Relaxed structures from a DFT study of these cases:
- a 2-atom Au cluster on Cu(111)
- a single Au adatom on Cu(111)
- a 3-atom Au cluster on Cu(111)
- a 4-atom Au cluster on Cu(111)
- a 5-atom Au cluster on Cu(111)
- a 6-atom Au cluster on Cu(111)

They can include metastable forms and reference structures, such as a clean host or a free molecule. Learned potentials proposed many of the starting structures, and made any amorphous part.

A slab (AuCu64), relaxed in r2SCAN+rVV10 with the first 32 atoms held:
65
Lattice="10.0709 0 0 5.0354 8.7217 0 0 0 24.7" pbc="T T F"
Cu 1.259 0.727 2
Cu 3.777 0.727 2
Cu 6.294 0.727 2
Cu 8.812 0.727 2
Cu 2.518 2.907 2
Cu 5.035 2.907 2
Cu 7.553 2.907 2
Cu 10.071 2.907 2
Cu 3.777 5.088 2
Cu 6.294 5.088 2
Cu 8.812 5.088 2
Cu 11.33 5.088 2
Cu 5.035 7.268 2
Cu 7.553 7.268 2
Cu 10.071 7.268 2
Cu 12.589 7.268 2
Cu 2.518 1.454 4.056
Cu 5.035 1.454 4.056
Cu 7.553 1.454 4.056
Cu 10.071 1.454 4.056
Cu 3.777 3.634 4.056
Cu 6.294 3.634 4.056
Cu 8.812 3.634 4.056
Cu 11.33 3.634 4.056
Cu 5.035 5.814 4.056
Cu 7.553 5.814 4.056
Cu 10.071 5.814 4.056
Cu 12.589 5.814 4.056
Cu 6.294 7.995 4.056
Cu 8.812 7.995 4.056
Cu 11.33 7.995 4.056
Cu 13.848 7.995 4.056
Cu 0.018 0.01 6.091
Cu 2.53 0.009 6.083
Cu 5.043 0.01 6.09
Cu 7.566 0.006 6.08
Cu 1.274 2.185 6.084
Cu 3.786 2.186 6.084
Cu 6.304 2.188 6.092
Cu 8.828 2.188 6.093
Cu 2.53 4.361 6.09
Cu 5.047 4.364 6.092
Cu 7.566 4.367 6.087
Cu 10.085 4.364 6.092
Cu 3.789 6.548 6.08
Cu 11.343 6.548 6.08
Cu 6.309 6.55 6.092
Cu 8.823 6.55 6.092
Cu 1.231 0.71 8.116
Cu 3.83 0.71 8.115
Cu 6.32 0.731 8.113
Cu 8.811 0.731 8.114
Cu 5.051 2.916 8.132
Cu 7.566 2.916 8.121
Cu 10.08 2.916 8.132
Cu 2.53 2.961 8.115
Cu 3.794 5.107 8.113
Cu 6.309 5.093 8.12
Cu 8.823 5.093 8.12
Cu 11.338 5.107 8.113
Cu 5.039 7.265 8.114
Cu 7.566 7.271 8.132
Cu 10.093 7.265 8.113
Cu 12.601 7.275 8.113
Au 2.53 1.46 10.113

A slab (AuCu64), relaxed in r2SCAN+rVV10 with the first 32 atoms held:
65
Lattice="10.0709 0 0 5.0354 8.7217 0 0 0 24.7" pbc="T T F"
Cu 1.259 0.727 2
Cu 3.777 0.727 2
Cu 6.294 0.727 2
Cu 8.812 0.727 2
Cu 2.518 2.907 2
Cu 5.035 2.907 2
Cu 7.553 2.907 2
Cu 10.071 2.907 2
Cu 3.777 5.088 2
Cu 6.294 5.088 2
Cu 8.812 5.088 2
Cu 11.33 5.088 2
Cu 5.035 7.268 2
Cu 7.553 7.268 2
Cu 10.071 7.268 2
Cu 12.589 7.268 2
Cu 2.518 1.454 4.056
Cu 5.035 1.454 4.056
Cu 7.553 1.454 4.056
Cu 10.071 1.454 4.056
Cu 3.777 3.634 4.056
Cu 6.294 3.634 4.056
Cu 8.812 3.634 4.056
Cu 11.33 3.634 4.056
Cu 5.035 5.814 4.056
Cu 7.553 5.814 4.056
Cu 10.071 5.814 4.056
Cu 12.589 5.814 4.056
Cu 6.294 7.995 4.056
Cu 8.812 7.995 4.056
Cu 11.33 7.995 4.056
Cu 13.848 7.995 4.056
Cu 0.001 0 6.087
Cu 7.553 0 6.087
Cu 1.26 2.181 6.082
Cu 3.777 2.178 6.09
Cu 6.293 2.181 6.082
Cu 8.812 2.181 6.087
Cu 5.038 4.362 6.09
Cu 7.556 4.366 6.092
Cu 10.069 4.366 6.092
Cu 12.586 4.362 6.09
Cu 3.777 6.54 6.082
Cu 6.3 6.541 6.091
Cu 8.812 6.541 6.076
Cu 11.324 6.541 6.092
Cu 7.556 8.717 6.092
Cu 10.068 8.717 6.092
Cu 1.251 0.736 8.113
Cu 3.777 0.734 8.131
Cu 6.301 0.736 8.113
Cu 8.812 0.727 8.118
Cu 2.518 2.908 8.117
Cu 5.035 2.908 8.118
Cu 7.548 2.896 8.113
Cu 10.075 2.896 8.113
Cu 8.812 5.047 8.118
Cu 3.776 5.087 8.117
Cu 6.289 5.084 8.13
Cu 11.336 5.084 8.131
Cu 5.023 7.27 8.113
Cu 7.518 7.288 8.118
Cu 10.105 7.288 8.12
Cu 12.6 7.27 8.113
Au 8.81 6.541 10.126

A slab (AuCu64), relaxed in RPBE with the first 32 atoms held:
65
Lattice="10.3891 0 0 5.1946 8.9972 0 0 0 25.4805" pbc="T T F"
Cu 1.299 0.75 2.063
Cu 3.896 0.75 2.063
Cu 6.493 0.75 2.063
Cu 9.091 0.75 2.063
Cu 2.598 2.999 2.063
Cu 5.194 2.999 2.063
Cu 7.792 2.999 2.063
Cu 10.389 2.999 2.063
Cu 3.896 5.249 2.063
Cu 6.493 5.249 2.063
Cu 9.091 5.249 2.063
Cu 11.688 5.249 2.063
Cu 5.194 7.498 2.063
Cu 7.792 7.498 2.063
Cu 10.389 7.498 2.063
Cu 12.987 7.498 2.063
Cu 2.598 1.5 4.184
Cu 5.194 1.5 4.184
Cu 7.792 1.5 4.184
Cu 10.389 1.5 4.184
Cu 3.896 3.749 4.184
Cu 6.493 3.749 4.184
Cu 9.091 3.749 4.184
Cu 11.688 3.749 4.184
Cu 5.194 5.998 4.184
Cu 7.792 5.998 4.184
Cu 10.389 5.998 4.184
Cu 12.987 5.998 4.184
Cu 6.493 8.248 4.184
Cu 9.091 8.248 4.184
Cu 11.688 8.248 4.184
Cu 14.286 8.248 4.184
Cu 0.019 0.01 6.277
Cu 2.61 0.01 6.269
Cu 5.202 0.01 6.277
Cu 7.805 0.006 6.266
Cu 1.314 2.254 6.27
Cu 3.906 2.255 6.27
Cu 6.503 2.257 6.279
Cu 9.107 2.257 6.279
Cu 2.611 4.499 6.277
Cu 5.207 4.502 6.279
Cu 7.805 4.505 6.273
Cu 10.403 4.502 6.279
Cu 3.909 6.755 6.266
Cu 6.508 6.757 6.279
Cu 9.102 6.757 6.278
Cu 11.701 6.755 6.266
Cu 1.27 0.732 8.364
Cu 3.951 0.732 8.364
Cu 6.52 0.754 8.362
Cu 9.09 0.754 8.362
Cu 5.211 3.008 8.381
Cu 7.805 3.008 8.369
Cu 10.399 3.008 8.381
Cu 2.61 3.054 8.364
Cu 3.914 5.269 8.362
Cu 6.508 5.254 8.369
Cu 9.102 5.254 8.369
Cu 11.697 5.269 8.362
Cu 5.199 7.494 8.362
Cu 7.805 7.501 8.381
Cu 10.412 7.494 8.361
Cu 13 7.505 8.362
Au 2.61 1.506 10.424

A slab (AuCu64), relaxed in PBEsol with the first 32 atoms held:
65
Lattice="10.08 0 0 5.04 8.7295 0 0 0 24.7222" pbc="T T F"
Cu 1.26 0.728 2.002
Cu 3.78 0.728 2.002
Cu 6.3 0.728 2.002
Cu 8.82 0.728 2.002
Cu 2.52 2.91 2.002
Cu 5.04 2.91 2.002
Cu 7.56 2.91 2.002
Cu 10.08 2.91 2.002
Cu 3.78 5.093 2.002
Cu 6.3 5.093 2.002
Cu 8.82 5.093 2.002
Cu 11.34 5.093 2.002
Cu 5.04 7.275 2.002
Cu 7.56 7.275 2.002
Cu 10.08 7.275 2.002
Cu 12.6 7.275 2.002
Cu 2.52 1.455 4.06
Cu 5.04 1.455 4.06
Cu 7.56 1.455 4.06
Cu 10.08 1.455 4.06
Cu 3.78 3.637 4.06
Cu 6.3 3.637 4.06
Cu 8.82 3.637 4.06
Cu 11.34 3.637 4.06
Cu 5.04 5.819 4.06
Cu 7.56 5.819 4.06
Cu 10.08 5.819 4.06
Cu 12.6 5.819 4.06
Cu 6.3 8.002 4.06
Cu 8.82 8.002 4.06
Cu 11.34 8.002 4.06
Cu 13.861 8.002 4.06
Cu 0.001 0.001 6.095
Cu 2.515 0.001 6.09
Cu 5.029 0.001 6.095
Cu 1.258 2.178 6.09
Cu 3.772 2.178 6.09
Cu 6.291 2.181 6.097
Cu 8.818 2.18 6.097
Cu 2.515 4.356 6.095
Cu 5.034 4.359 6.097
Cu 7.555 4.362 6.092
Cu 10.076 4.359 6.097
Cu 6.297 6.547 6.097
Cu 8.812 6.547 6.097
Cu 11.335 6.545 6.084
Cu 13.855 6.545 6.084
Cu 12.595 8.727 6.084
Cu 1.214 0.701 8.123
Cu 3.816 0.701 8.123
Cu 6.309 0.723 8.117
Cu 8.802 0.723 8.117
Cu 5.038 2.909 8.138
Cu 7.555 2.91 8.124
Cu 10.073 2.909 8.138
Cu 2.515 2.955 8.123
Cu 3.78 5.103 8.117
Cu 6.297 5.089 8.124
Cu 8.813 5.088 8.124
Cu 11.331 5.103 8.117
Cu 5.026 7.262 8.117
Cu 7.555 7.269 8.137
Cu 10.084 7.261 8.117
Cu 12.595 7.272 8.116
Au 2.515 1.452 10.113

A slab (Au2Cu64), relaxed in r2SCAN+rVV10 with the first 32 atoms held:
66
Lattice="10.0709 0 0 5.0354 8.7217 0 0 0 24.7" pbc="T T F"
Cu 1.259 0.727 2
Cu 3.777 0.727 2
Cu 6.294 0.727 2
Cu 8.812 0.727 2
Cu 2.518 2.907 2
Cu 5.035 2.907 2
Cu 7.553 2.907 2
Cu 10.071 2.907 2
Cu 3.777 5.088 2
Cu 6.294 5.088 2
Cu 8.812 5.088 2
Cu 11.33 5.088 2
Cu 5.035 7.268 2
Cu 7.553 7.268 2
Cu 10.071 7.268 2
Cu 12.589 7.268 2
Cu 2.518 1.454 4.056
Cu 5.035 1.454 4.056
Cu 7.553 1.454 4.056
Cu 10.071 1.454 4.056
Cu 3.777 3.634 4.056
Cu 6.294 3.634 4.056
Cu 8.812 3.634 4.056
Cu 11.33 3.634 4.056
Cu 5.035 5.814 4.056
Cu 7.553 5.814 4.056
Cu 10.071 5.814 4.056
Cu 12.589 5.814 4.056
Cu 6.294 7.995 4.056
Cu 8.812 7.995 4.056
Cu 11.33 7.995 4.056
Cu 13.848 7.995 4.056
Cu 5.036 -0.001 6.109
Cu 7.546 0.006 6.098
Cu 1.261 2.179 6.073
Cu 3.779 2.183 6.08
Cu 6.292 2.181 6.081
Cu 8.81 2.181 6.087
Cu 2.522 4.361 6.084
Cu 5.044 4.365 6.095
Cu 7.55 4.362 6.087
Cu 10.069 4.362 6.086
Cu 6.295 6.532 6.095
Cu 8.811 6.543 6.081
Cu 11.321 6.544 6.099
Cu 13.846 6.542 6.094
Cu 5.036 8.718 6.084
Cu 7.552 8.718 6.08
Cu 1.252 0.738 8.109
Cu 3.766 0.732 8.116
Cu 8.821 0.711 8.116
Cu 2.504 2.906 8.109
Cu 4.983 2.878 8.104
Cu 7.598 2.864 8.101
Cu 10.093 2.894 8.105
Cu 3.763 5.09 8.122
Cu 6.271 5.102 8.139
Cu 8.873 5.07 8.099
Cu 11.348 5.087 8.117
Cu 5.026 7.278 8.122
Cu 7.552 7.328 8.105
Cu 12.58 7.272 8.124
Cu 6.29 0.734 8.158
Cu 10.062 7.268 8.159
Au 6.294 3.48 10.145
Au 7.693 5.891 10.145

A slab (Au2Cu64), relaxed in r2SCAN+rVV10 with the first 32 atoms held:
66
Lattice="10.0709 0 0 5.0354 8.7217 0 0 0 24.7" pbc="T T F"
Cu 1.259 0.727 2
Cu 3.777 0.727 2
Cu 6.294 0.727 2
Cu 8.812 0.727 2
Cu 2.518 2.907 2
Cu 5.035 2.907 2
Cu 7.553 2.907 2
Cu 10.071 2.907 2
Cu 3.777 5.088 2
Cu 6.294 5.088 2
Cu 8.812 5.088 2
Cu 11.33 5.088 2
Cu 5.035 7.268 2
Cu 7.553 7.268 2
Cu 10.071 7.268 2
Cu 12.589 7.268 2
Cu 2.518 1.454 4.056
Cu 5.035 1.454 4.056
Cu 7.553 1.454 4.056
Cu 10.071 1.454 4.056
Cu 3.777 3.634 4.056
Cu 6.294 3.634 4.056
Cu 8.812 3.634 4.056
Cu 11.33 3.634 4.056
Cu 5.035 5.814 4.056
Cu 7.553 5.814 4.056
Cu 10.071 5.814 4.056
Cu 12.589 5.814 4.056
Cu 6.294 7.995 4.056
Cu 8.812 7.995 4.056
Cu 11.33 7.995 4.056
Cu 13.848 7.995 4.056
Cu 10.064 -0.001 6.088
Cu 1.257 2.176 6.087
Cu 3.776 2.178 6.09
Cu 6.296 2.177 6.086
Cu 8.812 2.168 6.103
Cu 5.038 4.363 6.082
Cu 7.556 4.359 6.083
Cu 10.068 4.358 6.084
Cu 12.586 4.363 6.082
Cu 6.299 6.544 6.086
Cu 8.813 6.549 6.107
Cu 11.324 6.543 6.085
Cu 13.848 6.546 6.091
Cu 7.549 8.719 6.086
Cu 10.074 8.718 6.085
Cu 12.594 8.721 6.086
Cu 3.776 0.733 8.114
Cu 1.303 0.755 8.112
Cu 6.248 0.759 8.108
Cu 8.806 0.751 8.144
Cu 2.522 2.918 8.113
Cu 5.029 2.919 8.113
Cu 7.548 2.924 8.121
Cu 10.074 2.92 8.123
Cu 3.777 5.066 8.108
Cu 6.304 5.076 8.112
Cu 8.813 5.094 8.121
Cu 11.32 5.074 8.112
Cu 5.052 7.216 8.106
Cu 12.574 7.212 8.099
Cu 7.554 7.274 8.152
Cu 10.074 7.275 8.156
Au 5.153 8.65 10.159
Au 12.437 8.626 10.157

A slab (Au2Cu64), relaxed in r2SCAN+rVV10 with the first 32 atoms held:
66
Lattice="10.0709 0 0 5.0354 8.7217 0 0 0 24.7" pbc="T T F"
Cu 1.259 0.727 2
Cu 3.777 0.727 2
Cu 6.294 0.727 2
Cu 8.812 0.727 2
Cu 2.518 2.907 2
Cu 5.035 2.907 2
Cu 7.553 2.907 2
Cu 10.071 2.907 2
Cu 3.777 5.088 2
Cu 6.294 5.088 2
Cu 8.812 5.088 2
Cu 11.33 5.088 2
Cu 5.035 7.268 2
Cu 7.553 7.268 2
Cu 10.071 7.268 2
Cu 12.589 7.268 2
Cu 2.518 1.454 4.056
Cu 5.035 1.454 4.056
Cu 7.553 1.454 4.056
Cu 10.071 1.454 4.056
Cu 3.777 3.634 4.056
Cu 6.294 3.634 4.056
Cu 8.812 3.634 4.056
Cu 11.33 3.634 4.056
Cu 5.035 5.814 4.056
Cu 7.553 5.814 4.056
Cu 10.071 5.814 4.056
Cu 12.589 5.814 4.056
Cu 6.294 7.995 4.056
Cu 8.812 7.995 4.056
Cu 11.33 7.995 4.056
Cu 13.848 7.995 4.056
Cu 0.003 0.001 6.085
Cu 2.52 0.003 6.09
Cu 5.039 0.001 6.082
Cu 7.557 0.002 6.088
Cu 1.263 2.183 6.085
Cu 3.777 2.184 6.096
Cu 6.301 2.184 6.095
Cu 8.815 2.183 6.084
Cu 2.521 4.36 6.095
Cu 5.039 4.363 6.089
Cu 7.557 4.359 6.095
Cu 10.074 4.362 6.088
Cu 3.782 6.545 6.095
Cu 6.295 6.545 6.095
Cu 8.816 6.543 6.082
Cu 11.332 6.543 6.082
Cu 1.297 0.71 8.111
Cu 3.793 0.727 8.116
Cu 6.287 0.726 8.115
Cu 8.782 0.713 8.11
Cu 2.523 2.911 8.135
Cu 5.041 2.911 8.125
Cu 7.559 2.909 8.138
Cu 10.073 2.947 8.112
Cu 3.782 5.089 8.125
Cu 6.298 5.088 8.124
Cu 8.813 5.101 8.116
Cu 11.337 5.101 8.114
Cu 5.039 7.269 8.135
Cu 7.566 7.26 8.115
Cu 10.075 7.27 8.117
Cu 12.584 7.262 8.114
Au 10.082 1.447 10.124
Au 10.384 1.218 12.611

A slab (Au2Cu64), relaxed in r2SCAN+rVV10 with the first 32 atoms held:
66
Lattice="10.0709 0 0 5.0354 8.7217 0 0 0 24.7" pbc="T T F"
Cu 1.259 0.727 2
Cu 3.777 0.727 2
Cu 6.294 0.727 2
Cu 8.812 0.727 2
Cu 2.518 2.907 2
Cu 5.035 2.907 2
Cu 7.553 2.907 2
Cu 10.071 2.907 2
Cu 3.777 5.088 2
Cu 6.294 5.088 2
Cu 8.812 5.088 2
Cu 11.33 5.088 2
Cu 5.035 7.268 2
Cu 7.553 7.268 2
Cu 10.071 7.268 2
Cu 12.589 7.268 2
Cu 2.518 1.454 4.056
Cu 5.035 1.454 4.056
Cu 7.553 1.454 4.056
Cu 10.071 1.454 4.056
Cu 3.777 3.634 4.056
Cu 6.294 3.634 4.056
Cu 8.812 3.634 4.056
Cu 11.33 3.634 4.056
Cu 5.035 5.814 4.056
Cu 7.553 5.814 4.056
Cu 10.071 5.814 4.056
Cu 12.589 5.814 4.056
Cu 6.294 7.995 4.056
Cu 8.812 7.995 4.056
Cu 11.33 7.995 4.056
Cu 13.848 7.995 4.056
Cu 0.001 0.002 6.088
Cu 2.521 0.002 6.083
Cu 7.552 0.002 6.083
Cu 1.26 2.182 6.088
Cu 3.774 2.183 6.092
Cu 6.298 2.183 6.093
Cu 8.813 2.182 6.089
Cu 2.518 4.361 6.088
Cu 5.036 4.359 6.083
Cu 7.555 4.361 6.089
Cu 10.072 4.361 6.082
Cu 3.776 6.541 6.089
Cu 6.296 6.541 6.088
Cu 8.814 6.542 6.088
Cu 11.33 6.541 6.088
Cu 10.072 8.719 6.092
Cu 1.263 0.718 8.113
Cu 3.777 0.727 8.12
Cu 6.295 0.727 8.12
Cu 8.809 0.717 8.114
Cu 2.522 2.906 8.136
Cu 5.036 2.908 8.12
Cu 7.551 2.906 8.136
Cu 10.074 2.877 8.112
Cu 3.786 5.09 8.114
Cu 6.284 5.09 8.114
Cu 8.787 5.105 8.111
Cu 11.356 5.102 8.116
Cu 5.036 7.268 8.122
Cu 7.547 7.277 8.113
Cu 10.072 7.272 8.135
Cu 12.595 7.276 8.113
Au 10.056 4.355 10.139
Au 9.799 4.249 12.639

A slab (Au2Cu64), relaxed in RPBE with the first 32 atoms held:
66
Lattice="10.3891 0 0 5.1946 8.9972 0 0 0 25.4805" pbc="T T F"
Cu 1.299 0.75 2.063
Cu 3.896 0.75 2.063
Cu 6.493 0.75 2.063
Cu 9.091 0.75 2.063
Cu 2.598 2.999 2.063
Cu 5.194 2.999 2.063
Cu 7.792 2.999 2.063
Cu 10.389 2.999 2.063
Cu 3.896 5.249 2.063
Cu 6.493 5.249 2.063
Cu 9.091 5.249 2.063
Cu 11.688 5.249 2.063
Cu 5.194 7.498 2.063
Cu 7.792 7.498 2.063
Cu 10.389 7.498 2.063
Cu 12.987 7.498 2.063
Cu 2.598 1.5 4.184
Cu 5.194 1.5 4.184
Cu 7.792 1.5 4.184
Cu 10.389 1.5 4.184
Cu 3.896 3.749 4.184
Cu 6.493 3.749 4.184
Cu 9.091 3.749 4.184
Cu 11.688 3.749 4.184
Cu 5.194 5.998 4.184
Cu 7.792 5.998 4.184
Cu 10.389 5.998 4.184
Cu 12.987 5.998 4.184
Cu 6.493 8.248 4.184
Cu 9.091 8.248 4.184
Cu 11.688 8.248 4.184
Cu 14.286 8.248 4.184
Cu 5.195 0 6.29
Cu 7.785 0.006 6.28
Cu 1.301 2.248 6.254
Cu 3.904 2.256 6.268
Cu 6.491 2.252 6.269
Cu 9.083 2.253 6.274
Cu 2.601 4.499 6.265
Cu 5.208 4.503 6.287
Cu 7.788 4.501 6.279
Cu 10.382 4.503 6.274
Cu 6.496 6.734 6.287
Cu 9.087 6.749 6.268
Cu 14.283 6.749 6.275
Cu 11.68 6.751 6.28
Cu 5.196 8.994 6.265
Cu 7.79 8.988 6.268
Cu 1.292 0.762 8.347
Cu 2.584 2.999 8.347
Cu 10.411 2.986 8.342
Cu 9.1 0.734 8.355
Cu 3.885 0.756 8.351
Cu 6.49 0.752 8.394
Cu 5.147 2.971 8.367
Cu 7.832 2.955 8.36
Cu 9.149 5.236 8.359
Cu 11.707 5.248 8.355
Cu 3.88 5.253 8.359
Cu 6.472 5.261 8.41
Cu 5.183 7.51 8.358
Cu 10.385 7.499 8.394
Cu 12.98 7.502 8.365
Cu 7.792 7.553 8.367
Au 6.495 3.595 10.47
Au 7.93 6.074 10.47

A slab (Au2Cu64), relaxed in PBEsol with the first 32 atoms held:
66
Lattice="10.08 0 0 5.04 8.7295 0 0 0 24.7222" pbc="T T F"
Cu 1.26 0.728 2.002
Cu 3.78 0.728 2.002
Cu 6.3 0.728 2.002
Cu 8.82 0.728 2.002
Cu 2.52 2.91 2.002
Cu 5.04 2.91 2.002
Cu 7.56 2.91 2.002
Cu 10.08 2.91 2.002
Cu 3.78 5.093 2.002
Cu 6.3 5.093 2.002
Cu 8.82 5.093 2.002
Cu 11.34 5.093 2.002
Cu 5.04 7.275 2.002
Cu 7.56 7.275 2.002
Cu 10.08 7.275 2.002
Cu 12.6 7.275 2.002
Cu 2.52 1.455 4.06
Cu 5.04 1.455 4.06
Cu 7.56 1.455 4.06
Cu 10.08 1.455 4.06
Cu 3.78 3.637 4.06
Cu 6.3 3.637 4.06
Cu 8.82 3.637 4.06
Cu 11.34 3.637 4.06
Cu 5.04 5.819 4.06
Cu 7.56 5.819 4.06
Cu 10.08 5.819 4.06
Cu 12.6 5.819 4.06
Cu 6.3 8.002 4.06
Cu 8.82 8.002 4.06
Cu 11.34 8.002 4.06
Cu 13.861 8.002 4.06
Cu 5.041 -0.001 6.114
Cu 7.553 0.006 6.103
Cu 1.263 2.181 6.078
Cu 3.783 2.185 6.085
Cu 6.298 2.183 6.088
Cu 8.817 2.183 6.091
Cu 2.524 4.366 6.088
Cu 5.048 4.368 6.1
Cu 7.557 4.366 6.093
Cu 10.078 4.366 6.09
Cu 6.301 6.538 6.1
Cu 8.818 6.549 6.087
Cu 13.858 6.548 6.098
Cu 11.331 6.55 6.103
Cu 5.041 8.726 6.088
Cu 7.559 8.726 6.085
Cu 1.254 0.739 8.112
Cu 3.77 0.733 8.121
Cu 8.829 0.711 8.12
Cu 2.507 2.909 8.112
Cu 4.988 2.881 8.114
Cu 7.605 2.867 8.108
Cu 10.103 2.897 8.108
Cu 3.767 5.095 8.127
Cu 6.276 5.107 8.143
Cu 8.88 5.074 8.106
Cu 11.359 5.092 8.12
Cu 5.031 7.285 8.127
Cu 7.559 7.334 8.114
Cu 12.592 7.279 8.127
Cu 6.296 0.735 8.164
Cu 10.071 7.274 8.165
Au 6.307 3.498 10.146
Au 7.689 5.883 10.145

A slab (Au2Cu64), relaxed in RPBE with the first 32 atoms held:
66
Lattice="10.3891 0 0 5.1946 8.9972 0 0 0 25.4805" pbc="T T F"
Cu 1.299 0.75 2.063
Cu 3.896 0.75 2.063
Cu 6.493 0.75 2.063
Cu 9.091 0.75 2.063
Cu 2.598 2.999 2.063
Cu 5.194 2.999 2.063
Cu 7.792 2.999 2.063
Cu 10.389 2.999 2.063
Cu 3.896 5.249 2.063
Cu 6.493 5.249 2.063
Cu 9.091 5.249 2.063
Cu 11.688 5.249 2.063
Cu 5.194 7.498 2.063
Cu 7.792 7.498 2.063
Cu 10.389 7.498 2.063
Cu 12.987 7.498 2.063
Cu 2.598 1.5 4.184
Cu 5.194 1.5 4.184
Cu 7.792 1.5 4.184
Cu 10.389 1.5 4.184
Cu 3.896 3.749 4.184
Cu 6.493 3.749 4.184
Cu 9.091 3.749 4.184
Cu 11.688 3.749 4.184
Cu 5.194 5.998 4.184
Cu 7.792 5.998 4.184
Cu 10.389 5.998 4.184
Cu 12.987 5.998 4.184
Cu 6.493 8.248 4.184
Cu 9.091 8.248 4.184
Cu 11.688 8.248 4.184
Cu 14.286 8.248 4.184
Cu 0.002 0.002 6.273
Cu 2.595 0.003 6.278
Cu 5.197 0 6.266
Cu 7.797 0.003 6.276
Cu 9.093 2.25 6.272
Cu 1.3 2.25 6.273
Cu 3.895 2.251 6.279
Cu 6.498 2.251 6.28
Cu 2.598 4.497 6.279
Cu 5.196 4.5 6.273
Cu 7.794 4.496 6.279
Cu 10.391 4.495 6.277
Cu 9.093 6.748 6.266
Cu 11.689 6.749 6.266
Cu 3.9 6.751 6.279
Cu 6.493 6.751 6.279
Cu 1.332 0.734 8.369
Cu 3.911 0.748 8.36
Cu 6.484 0.748 8.36
Cu 9.063 0.736 8.371
Cu 2.603 3.002 8.378
Cu 5.198 3.001 8.37
Cu 7.794 3 8.381
Cu 10.389 3.032 8.372
Cu 3.9 5.249 8.371
Cu 6.495 5.248 8.37
Cu 9.09 5.261 8.361
Cu 11.693 5.261 8.359
Cu 5.197 7.495 8.378
Cu 7.803 7.489 8.359
Cu 10.392 7.498 8.363
Cu 12.98 7.49 8.359
Au 10.402 1.49 10.456
Au 10.576 1.348 13.024

A slab (Au2Cu64), relaxed in PBEsol with the first 32 atoms held:
66
Lattice="10.08 0 0 5.04 8.7295 0 0 0 24.7222" pbc="T T F"
Cu 1.26 0.728 2.002
Cu 3.78 0.728 2.002
Cu 6.3 0.728 2.002
Cu 8.82 0.728 2.002
Cu 2.52 2.91 2.002
Cu 5.04 2.91 2.002
Cu 7.56 2.91 2.002
Cu 10.08 2.91 2.002
Cu 3.78 5.093 2.002
Cu 6.3 5.093 2.002
Cu 8.82 5.093 2.002
Cu 11.34 5.093 2.002
Cu 5.04 7.275 2.002
Cu 7.56 7.275 2.002
Cu 10.08 7.275 2.002
Cu 12.6 7.275 2.002
Cu 2.52 1.455 4.06
Cu 5.04 1.455 4.06
Cu 7.56 1.455 4.06
Cu 10.08 1.455 4.06
Cu 3.78 3.637 4.06
Cu 6.3 3.637 4.06
Cu 8.82 3.637 4.06
Cu 11.34 3.637 4.06
Cu 5.04 5.819 4.06
Cu 7.56 5.819 4.06
Cu 10.08 5.819 4.06
Cu 12.6 5.819 4.06
Cu 6.3 8.002 4.06
Cu 8.82 8.002 4.06
Cu 11.34 8.002 4.06
Cu 13.861 8.002 4.06
Cu 0.002 0.001 6.091
Cu 2.52 0.002 6.094
Cu 5.042 0 6.086
Cu 7.563 0.002 6.093
Cu 1.262 2.183 6.091
Cu 3.779 2.185 6.099
Cu 6.305 2.185 6.099
Cu 8.822 2.183 6.09
Cu 2.521 4.363 6.099
Cu 5.042 4.366 6.093
Cu 7.562 4.362 6.099
Cu 10.082 4.364 6.093
Cu 8.822 6.548 6.086
Cu 11.341 6.548 6.086
Cu 3.784 6.55 6.099
Cu 6.299 6.55 6.099
Cu 1.296 0.709 8.119
Cu 3.795 0.726 8.119
Cu 6.291 0.726 8.12
Cu 8.789 0.712 8.12
Cu 2.523 2.912 8.14
Cu 5.043 2.913 8.128
Cu 7.564 2.91 8.143
Cu 10.08 2.947 8.121
Cu 3.784 5.093 8.128
Cu 6.302 5.092 8.128
Cu 8.819 5.105 8.12
Cu 11.345 5.105 8.118
Cu 5.042 7.275 8.14
Cu 7.571 7.266 8.119
Cu 10.083 7.275 8.121
Cu 12.594 7.267 8.118
Au 10.091 1.447 10.133
Au 10.303 1.281 12.627

A slab (Au3Cu64), relaxed in r2SCAN+rVV10 with the first 32 atoms held:
67
Lattice="10.0709 0 0 5.0354 8.7217 0 0 0 24.7" pbc="T T F"
Cu 1.259 0.727 2
Cu 3.777 0.727 2
Cu 6.294 0.727 2
Cu 8.812 0.727 2
Cu 2.518 2.907 2
Cu 5.035 2.907 2
Cu 7.553 2.907 2
Cu 10.071 2.907 2
Cu 3.777 5.088 2
Cu 6.294 5.088 2
Cu 8.812 5.088 2
Cu 11.33 5.088 2
Cu 5.035 7.268 2
Cu 7.553 7.268 2
Cu 10.071 7.268 2
Cu 12.589 7.268 2
Cu 2.518 1.454 4.056
Cu 5.035 1.454 4.056
Cu 7.553 1.454 4.056
Cu 10.071 1.454 4.056
Cu 3.777 3.634 4.056
Cu 6.294 3.634 4.056
Cu 8.812 3.634 4.056
Cu 11.33 3.634 4.056
Cu 5.035 5.814 4.056
Cu 7.553 5.814 4.056
Cu 10.071 5.814 4.056
Cu 12.589 5.814 4.056
Cu 6.294 7.995 4.056
Cu 8.812 7.995 4.056
Cu 11.33 7.995 4.056
Cu 13.848 7.995 4.056
Cu 1.262 2.185 6.077
Cu 3.781 2.182 6.086
Cu 6.291 2.182 6.086
Cu 8.81 2.184 6.077
Cu 2.526 4.366 6.086
Cu 5.036 4.373 6.111
Cu 7.546 4.365 6.085
Cu 10.072 4.359 6.074
Cu 3.776 6.54 6.089
Cu 6.295 6.539 6.088
Cu 8.817 6.539 6.094
Cu 11.325 6.539 6.095
Cu 5.036 8.716 6.092
Cu 7.555 8.72 6.084
Cu 10.071 8.703 6.113
Cu 12.587 8.719 6.085
Cu 1.262 0.75 8.108
Cu 3.787 0.74 8.12
Cu 6.284 0.739 8.12
Cu 8.809 0.749 8.108
Cu 2.516 2.891 8.115
Cu 5.037 2.897 8.121
Cu 7.556 2.89 8.114
Cu 10.072 2.883 8.103
Cu 8.849 5.044 8.096
Cu 11.295 5.046 8.098
Cu 3.756 5.064 8.139
Cu 6.32 5.064 8.139
Cu 5.035 7.318 8.121
Cu 7.566 7.331 8.098
Cu 12.574 7.33 8.099
Cu 10.07 7.244 8.219
Au 5.043 5.863 10.242
Au 7.741 5.935 10.161
Au 12.416 5.928 10.162
